Relaxed structures from a DFT study of one In atom on free-standing monolayer 1H-MoS2 with one S vacancy in the upper face, at 4% biaxial tension

They can include metastable forms and reference structures, such as a clean host or a free molecule. Learned potentials proposed many of the starting structures, and made any amorphous part.

A slab (InMo27S53, net moment 1 μB), relaxed in r2SCAN+rVV10:
81
Lattice="14.8468 8.5718 0 -14.8468 8.5718 0 0 0 17" pbc="T T F"
S -4.956 2.86 6.648
S -1.662 2.891 6.614
S 1.659 2.892 6.613
S 4.954 2.861 6.648
S -9.895 5.712 6.648
S -6.599 5.715 6.646
S -3.306 5.723 6.643
S -0.001 5.719 6.648
S 3.303 5.724 6.644
S 6.597 5.715 6.646
S 9.893 5.712 6.648
S -11.513 8.564 6.613
S -8.239 8.571 6.643
S -4.95 8.571 6.648
S -1.652 8.572 6.646
S 1.65 8.572 6.646
S 4.948 8.572 6.648
S 8.237 8.571 6.644
S 11.511 8.564 6.614
S -6.599 11.428 6.646
S -3.306 11.42 6.643
S -0.001 11.422 6.648
S 3.304 11.42 6.643
S 6.597 11.428 6.646
S -1.675 14.259 6.614
S 1.674 14.259 6.613
S -0.001 0 6.718
Mo -1.718 0.991 8.104
Mo 1.716 0.991 8.104
Mo 0 15.16 8.104
Mo -6.604 3.812 8.165
Mo -3.304 3.821 8.16
Mo -0.001 3.807 8.158
Mo 3.301 3.821 8.16
Mo 6.601 3.812 8.165
Mo -11.551 6.668 8.158
Mo -8.245 6.668 8.163
Mo -4.951 6.668 8.166
Mo -1.654 6.669 8.163
Mo 1.651 6.67 8.164
Mo 4.949 6.668 8.167
Mo 8.243 6.668 8.164
Mo 11.549 6.669 8.159
Mo -9.887 9.521 8.16
Mo -6.598 9.524 8.166
Mo -3.301 9.522 8.166
Mo -0.001 9.519 8.165
Mo 3.299 9.522 8.166
Mo 6.595 9.524 8.167
Mo 9.885 9.521 8.161
Mo -4.951 12.377 8.164
Mo -1.659 12.372 8.16
Mo 1.657 12.373 8.16
Mo 4.949 12.377 8.164
S -1.647 2.848 9.67
S 1.644 2.848 9.67
S -4.953 2.859 9.676
S 4.95 2.858 9.675
S -9.9 5.716 9.676
S -6.601 5.715 9.684
S -3.302 5.718 9.683
S -0.001 5.713 9.676
S 3.299 5.719 9.683
S 6.599 5.715 9.685
S 9.898 5.715 9.676
S -11.558 8.573 9.67
S -8.245 8.571 9.683
S -4.95 8.572 9.685
S -1.651 8.57 9.684
S 1.649 8.571 9.685
S 4.948 8.572 9.685
S 8.243 8.571 9.684
S 11.557 8.573 9.671
S -6.599 11.43 9.684
S -3.304 11.426 9.683
S -0.001 11.426 9.675
S 3.301 11.426 9.683
S 6.596 11.43 9.685
S -1.644 14.294 9.67
S 1.643 14.294 9.67
In 14.846 8.57 10.387

A slab (InMo27S53, net moment 1 μB), relaxed in r2SCAN+rVV10:
81
Lattice="14.8468 8.5718 0 -14.8468 8.5718 0 0 0 17" pbc="T T F"
S -0.009 0.018 6.438
S -4.953 2.884 6.438
S -1.666 2.916 6.383
S 1.66 2.886 6.399
S 4.948 2.88 6.449
S -9.891 5.735 6.433
S -6.598 5.741 6.44
S 0.001 5.746 6.433
S 3.303 5.734 6.443
S 6.598 5.734 6.449
S 9.894 5.736 6.443
S -3.306 5.751 6.434
S -11.538 8.602 6.399
S -8.25 8.601 6.443
S -4.953 8.602 6.446
S -1.652 8.6 6.44
S 1.653 8.594 6.44
S 4.952 8.589 6.446
S 8.246 8.594 6.442
S 11.525 8.589 6.401
S 0.001 11.447 6.438
S 3.307 11.44 6.435
S 6.601 11.448 6.44
S -6.602 11.454 6.449
S -3.301 11.451 6.442
S -1.666 14.293 6.401
S 1.672 14.279 6.383
Mo -1.67 1.026 7.866
Mo 1.65 0.976 7.888
Mo -3.298 3.843 7.946
Mo -0.003 3.82 7.931
Mo -11.56 6.695 7.931
Mo 11.558 6.696 7.945
Mo 1.659 12.401 7.946
Mo 0.034 15.22 7.866
Mo -6.599 3.836 7.958
Mo 3.292 3.826 7.959
Mo 6.596 3.832 7.969
Mo -8.249 6.693 7.956
Mo -4.951 6.695 7.96
Mo -1.652 6.693 7.953
Mo 1.651 6.689 7.956
Mo 4.948 6.685 7.966
Mo 8.249 6.69 7.962
Mo -9.908 9.545 7.959
Mo -6.604 9.55 7.966
Mo 0.002 9.546 7.958
Mo 3.302 9.544 7.96
Mo 6.601 9.546 7.963
Mo 9.901 9.549 7.952
Mo -3.3 9.551 7.963
Mo -4.949 12.406 7.962
Mo -1.647 12.407 7.952
Mo 4.949 12.402 7.953
S 1.609 2.831 9.448
S -1.627 2.862 9.447
S -11.611 8.585 9.448
S 11.605 8.608 9.441
S 1.645 14.339 9.447
S -1.61 14.353 9.441
S -4.943 2.883 9.467
S 4.939 2.875 9.478
S -9.911 5.745 9.46
S -6.601 5.74 9.477
S -3.298 5.739 9.473
S -0.001 5.724 9.46
S 3.291 5.73 9.479
S 6.6 5.738 9.485
S 9.91 5.745 9.472
S -8.259 8.593 9.479
S -4.95 8.598 9.482
S -1.648 8.594 9.476
S 1.65 8.592 9.477
S 4.95 8.593 9.482
S 8.257 8.597 9.478
S -6.598 11.454 9.485
S -3.294 11.46 9.478
S 0.005 11.456 9.467
S 3.301 11.453 9.473
S 6.599 11.455 9.476
In 14.777 8.555 10.617

A slab (InMo27S53, net moment 1 μB), relaxed in r2SCAN+rVV10:
81
Lattice="14.8468 8.5718 0 -14.8468 8.5718 0 0 0 17" pbc="T T F"
In 13.369 7.725 5.892
S -1.66 2.906 8.005
S 1.673 2.884 8.02
S -11.514 8.581 8.02
S 11.511 8.561 8.018
S -1.677 14.263 8.019
S 1.685 14.255 8.006
S 0.008 0.005 8.131
S -4.956 2.873 8.06
S 4.956 2.864 8.07
S -9.886 5.718 8.061
S -6.595 5.722 8.064
S -3.301 5.732 8.059
S 0.007 5.726 8.061
S 3.307 5.725 8.065
S 6.596 5.716 8.071
S 9.884 5.708 8.064
S -8.237 8.576 8.065
S -4.95 8.575 8.07
S -1.648 8.574 8.064
S 1.657 8.574 8.064
S 4.949 8.572 8.07
S 8.23 8.574 8.061
S -6.601 11.428 8.071
S -3.308 11.415 8.061
S 0.009 11.418 8.06
S 3.312 11.421 8.06
S 6.6 11.432 8.064
Mo -1.694 1.027 9.494
Mo 1.705 0.986 9.516
Mo 0.041 15.166 9.495
Mo -6.599 3.818 9.579
Mo -3.294 3.826 9.568
Mo 0.007 3.803 9.56
Mo 3.3 3.818 9.577
Mo 6.6 3.812 9.589
Mo -11.551 6.679 9.56
Mo -8.242 6.672 9.582
Mo -4.946 6.671 9.586
Mo -1.648 6.671 9.579
Mo 1.656 6.673 9.581
Mo 4.949 6.67 9.59
Mo 8.244 6.671 9.583
Mo 11.543 6.665 9.567
Mo -9.892 9.523 9.577
Mo -6.598 9.526 9.59
Mo -3.298 9.524 9.585
Mo 0.005 9.523 9.579
Mo 3.303 9.527 9.586
Mo 6.597 9.529 9.585
Mo 9.884 9.533 9.566
Mo -4.95 12.379 9.583
Mo -1.65 12.368 9.566
Mo 1.665 12.381 9.569
Mo 4.952 12.383 9.58
S -1.622 2.842 11.073
S 1.629 2.826 11.076
S -4.942 2.86 11.087
S 4.944 2.857 11.098
S -9.904 5.726 11.087
S -6.597 5.717 11.103
S -3.294 5.716 11.099
S 0.005 5.706 11.086
S 3.297 5.715 11.104
S 6.6 5.718 11.108
S 9.904 5.719 11.094
S -11.587 8.572 11.077
S -8.251 8.572 11.104
S -4.946 8.574 11.106
S -1.644 8.572 11.1
S 1.651 8.575 11.103
S 4.951 8.576 11.107
S 8.253 8.58 11.099
S 11.587 8.589 11.05
S -6.597 11.431 11.108
S -3.292 11.432 11.099
S 0.004 11.436 11.087
S 3.302 11.436 11.1
S 6.601 11.436 11.101
S -1.616 14.314 11.051
S 1.649 14.32 11.074

A slab (InMo27S53, net moment 1 μB), relaxed in r2SCAN+rVV10:
81
Lattice="14.8468 8.5718 0 -14.8468 8.5718 0 0 0 17" pbc="T T F"
In 13.316 9.431 5.91
S -4.947 2.858 8.033
S -1.64 2.913 7.981
S 1.693 2.87 7.996
S -9.877 5.703 8.043
S -6.586 5.71 8.044
S -3.292 5.726 8.038
S 0.028 5.723 8.04
S 3.327 5.715 8.044
S 11.519 8.531 7.996
S -11.506 8.565 8.003
S -8.228 8.561 8.046
S -1.634 8.563 8.046
S 1.674 8.566 8.046
S 8.25 8.558 8.042
S -9.874 11.42 8.049
S -3.293 11.402 8.042
S 0.021 11.406 8.041
S 3.328 11.407 8.041
S 6.612 11.418 8.045
S -1.661 14.235 7.994
S 1.696 14.235 7.989
S -4.944 14.257 8.046
S 6.615 5.701 8.052
S -4.939 8.564 8.051
S 4.968 8.56 8.051
S -6.589 11.412 8.052
S 0.031 17.116 8.102
Mo -1.674 1.004 9.466
Mo -3.29 3.815 9.542
Mo 0.034 3.797 9.535
Mo -11.544 6.664 9.543
Mo -13.137 9.546 9.495
Mo 9.906 9.52 9.543
Mo -1.638 12.359 9.548
Mo 0.036 15.138 9.468
Mo -3.277 15.208 9.545
Mo -6.586 3.804 9.557
Mo 3.318 3.806 9.554
Mo -8.233 6.658 9.563
Mo -4.936 6.66 9.565
Mo -1.633 6.658 9.559
Mo 1.675 6.663 9.561
Mo 4.969 6.657 9.57
Mo 8.265 6.654 9.565
Mo -9.883 9.509 9.559
Mo -6.588 9.511 9.572
Mo -3.285 9.509 9.567
Mo 0.02 9.511 9.562
Mo 3.321 9.514 9.568
Mo 6.616 9.514 9.566
Mo -8.232 12.369 9.57
Mo -4.938 12.36 9.565
Mo 1.68 12.366 9.551
Mo 4.966 12.369 9.561
S -1.607 2.829 11.036
S 11.613 8.569 11.023
S -1.603 14.295 11.041
S -4.926 2.847 11.064
S 1.645 2.816 11.053
S -9.895 5.712 11.069
S -6.586 5.703 11.082
S -3.283 5.702 11.077
S 0.024 5.695 11.066
S 3.315 5.702 11.083
S 6.619 5.704 11.088
S -11.582 8.559 11.057
S -8.242 8.557 11.086
S -4.935 8.56 11.088
S -1.63 8.558 11.082
S 1.669 8.563 11.084
S 4.97 8.562 11.088
S 8.275 8.565 11.078
S -9.89 11.415 11.079
S -6.585 11.415 11.09
S -3.281 11.416 11.081
S 0.019 11.423 11.069
S 3.318 11.422 11.082
S 6.617 11.423 11.081
S -4.923 14.272 11.075
S 1.654 14.304 11.052

A slab (InMo27S53, net moment 1 μB), relaxed in r2SCAN+rVV10:
81
Lattice="14.8468 8.5718 0 -14.8468 8.5718 0 0 0 17" pbc="T T F"
In -0.008 1.672 5.889
S -1.665 2.909 8.01
S 1.66 2.883 8.025
S -11.527 8.571 8.023
S 11.512 8.558 8.024
S 1.681 14.241 8.012
S -1.679 14.255 8.026
S -4.963 2.866 8.062
S 4.959 2.862 8.07
S -9.892 5.711 8.065
S -6.603 5.722 8.067
S -3.314 5.744 8.061
S 0 5.735 8.064
S 3.31 5.731 8.066
S 6.6 5.716 8.073
S 9.89 5.709 8.071
S -8.247 8.575 8.068
S -4.957 8.582 8.073
S -1.654 8.581 8.07
S 1.654 8.577 8.07
S 4.954 8.573 8.074
S 8.241 8.571 8.067
S -6.602 11.43 8.073
S -3.309 11.423 8.067
S 0.001 11.421 8.067
S 3.312 11.416 8.064
S 6.599 11.427 8.068
S -0.009 17.13 8.14
Mo -1.712 1.009 9.499
Mo -13.152 9.539 9.524
Mo 0.03 15.147 9.495
Mo -6.603 3.816 9.582
Mo -3.31 3.835 9.567
Mo -0.001 3.814 9.564
Mo 3.307 3.822 9.574
Mo 6.598 3.812 9.59
Mo -8.25 6.671 9.584
Mo -4.956 6.677 9.587
Mo -1.657 6.676 9.582
Mo 1.655 6.674 9.584
Mo 4.952 6.67 9.591
Mo 8.247 6.668 9.588
Mo -9.903 9.523 9.579
Mo -6.606 9.528 9.593
Mo -3.304 9.529 9.591
Mo 0.001 9.524 9.586
Mo 3.304 9.524 9.59
Mo 6.602 9.526 9.59
Mo 9.895 9.525 9.574
Mo -4.954 12.38 9.589
Mo -1.656 12.378 9.576
Mo 1.665 12.375 9.574
Mo 4.951 12.378 9.584
Mo -3.297 15.238 9.574
Mo 3.288 15.242 9.564
S -1.638 2.848 11.065
S 1.627 2.829 11.068
S -4.944 2.863 11.09
S 4.94 2.858 11.099
S -9.909 5.72 11.091
S -6.604 5.718 11.105
S -3.305 5.721 11.101
S -0.001 5.712 11.09
S 3.299 5.714 11.105
S 6.6 5.716 11.11
S 9.904 5.718 11.1
S -11.596 8.563 11.081
S -8.261 8.572 11.106
S -4.955 8.578 11.11
S -1.65 8.575 11.106
S 1.651 8.574 11.107
S 4.954 8.573 11.11
S 8.257 8.575 11.104
S 11.589 8.582 11.068
S -6.603 11.432 11.111
S -3.299 11.435 11.107
S 0.003 11.436 11.094
S 3.303 11.43 11.105
S 6.601 11.433 11.106
S -1.617 14.314 11.068
S 1.643 14.309 11.079

A slab (InMo27S53, net moment 1 μB), relaxed in r2SCAN+rVV10:
81
Lattice="14.8468 8.5718 0 -14.8468 8.5718 0 0 0 17" pbc="T T F"
S -2.232 2.592 6.857
S 2.084 2.844 6.909
S 11.244 8.414 6.942
S 1.63 8.882 6.934
S -9.573 11.274 6.92
S -3.28 5.647 7.044
S -9.874 5.709 7.004
S -6.586 5.66 7.015
S 3.224 5.711 7.035
S 6.553 5.678 6.998
S 0.085 6 6.996
S -11.359 8.52 6.951
S -8.109 8.473 6.987
S -4.884 8.511 7.01
S 8.077 8.504 6.996
S 4.87 8.571 7.007
S -1.641 8.664 7.007
S -6.495 11.346 6.989
S 9.634 11.335 7.005
S -3.287 11.424 6.997
S 6.487 11.402 7.005
S 3.271 11.528 7.002
S -0.031 11.555 7.006
S -5.048 14.203 6.986
S -1.715 14.282 6.968
S 1.639 14.34 6.982
S -0.051 0.075 7.333
Mo -12.9 9.516 8.431
In -0.479 3.02 8.481
Mo 3.775 3.607 8.497
Mo -3.599 3.675 8.532
Mo 1.473 4.647 8.495
Mo -8.202 6.618 8.529
Mo -4.925 6.613 8.535
Mo 8.158 6.608 8.519
Mo -11.51 6.675 8.514
Mo 4.92 6.667 8.521
Mo -1.653 6.788 8.524
Mo 1.637 7.15 8.521
Mo 12.765 9.294 8.479
Mo -9.697 9.436 8.514
Mo 9.675 9.418 8.531
Mo -6.509 9.451 8.527
Mo -3.283 9.544 8.532
Mo 6.482 9.499 8.533
Mo 3.27 9.65 8.533
Mo -0.009 9.691 8.533
Mo -8.11 12.312 8.514
Mo -4.931 12.327 8.52
Mo 8.107 12.328 8.538
Mo -1.692 12.431 8.53
Mo 4.91 12.409 8.533
Mo 1.628 12.473 8.529
Mo -3.437 15.156 8.503
Mo -0.085 15.182 8.484
S 2.066 2.794 10.026
S -3.274 5.639 10.017
S -9.889 5.723 10.049
S 3.218 5.685 9.986
S 6.553 5.672 10.04
S 0.09 5.97 10.026
S -11.42 8.538 10.031
S -5.037 14.21 10.038
S -1.718 14.337 10.041
S 1.603 14.387 10.024
S -2.192 2.523 10.143
S -6.59 5.665 10.056
S 11.278 8.385 10.069
S -8.123 8.483 10.061
S -4.887 8.516 10.054
S 8.082 8.495 10.06
S 4.87 8.559 10.052
S -1.64 8.655 10.054
S 1.63 8.87 10.127
S -9.593 11.281 10.096
S 9.644 11.328 10.065
S -6.501 11.355 10.053
S -3.292 11.434 10.058
S 6.483 11.4 10.067
S 3.267 11.533 10.063
S -0.032 11.562 10.058

A slab (InMo27S53, net moment 1 μB), relaxed in r2SCAN+rVV10:
81
Lattice="14.8468 8.5718 0 -14.8468 8.5718 0 0 0 17" pbc="T T F"
In -0.014 3.819 5.888
S -1.685 2.843 8.019
S 1.654 2.843 8.02
S -11.518 8.525 8.012
S 11.488 8.526 8.012
S -1.668 14.239 8.029
S 1.638 14.239 8.029
S -6.616 5.689 8.07
S -3.329 5.707 8.06
S -0.015 5.724 8.07
S 3.299 5.706 8.06
S 6.586 5.69 8.069
S -8.254 8.541 8.067
S 8.223 8.542 8.066
S -4.968 8.553 8.075
S -1.672 8.562 8.076
S 1.641 8.562 8.077
S 4.938 8.553 8.075
S -9.902 11.402 8.065
S -6.615 11.4 8.072
S -3.319 11.402 8.072
S -0.015 11.402 8.077
S 3.289 11.402 8.073
S 6.585 11.4 8.072
S 9.871 11.402 8.065
S -4.972 14.25 8.066
S 4.941 14.25 8.066
S -0.015 17.105 8.087
Mo -13.144 9.473 9.49
Mo 13.113 9.474 9.49
Mo -0.015 15.184 9.522
Mo -3.321 3.794 9.566
Mo -0.016 3.778 9.56
Mo 3.291 3.794 9.566
Mo -8.263 6.64 9.586
Mo -4.969 6.645 9.588
Mo 4.939 6.645 9.588
Mo 8.232 6.64 9.586
Mo -1.681 6.652 9.584
Mo 1.651 6.652 9.584
Mo -9.911 9.487 9.576
Mo -6.618 9.498 9.593
Mo -3.319 9.506 9.595
Mo -0.015 9.502 9.596
Mo 3.289 9.506 9.595
Mo 6.587 9.498 9.593
Mo 9.88 9.487 9.576
Mo -8.263 12.355 9.586
Mo -4.968 12.352 9.589
Mo -1.668 12.36 9.585
Mo 1.637 12.36 9.585
Mo 4.937 12.352 9.59
Mo 8.232 12.355 9.586
Mo -3.305 15.211 9.564
Mo 3.275 15.211 9.565
S -1.65 2.775 11.043
S 1.619 2.774 11.042
S -6.616 5.687 11.107
S -3.316 5.684 11.101
S -0.015 5.68 11.081
S 3.286 5.684 11.101
S 6.585 5.687 11.106
S -11.6 8.526 11.079
S -8.272 8.543 11.106
S -4.969 8.547 11.111
S -1.67 8.549 11.112
S 1.639 8.548 11.112
S 4.938 8.547 11.111
S 8.241 8.543 11.106
S 11.57 8.526 11.079
S -9.924 11.399 11.091
S -6.619 11.404 11.11
S -3.316 11.414 11.111
S -0.015 11.414 11.106
S 3.285 11.414 11.112
S 6.588 11.404 11.11
S 9.893 11.399 11.091
S -4.954 14.264 11.094
S -1.643 14.308 11.081
S 1.612 14.308 11.082
S 4.923 14.263 11.095
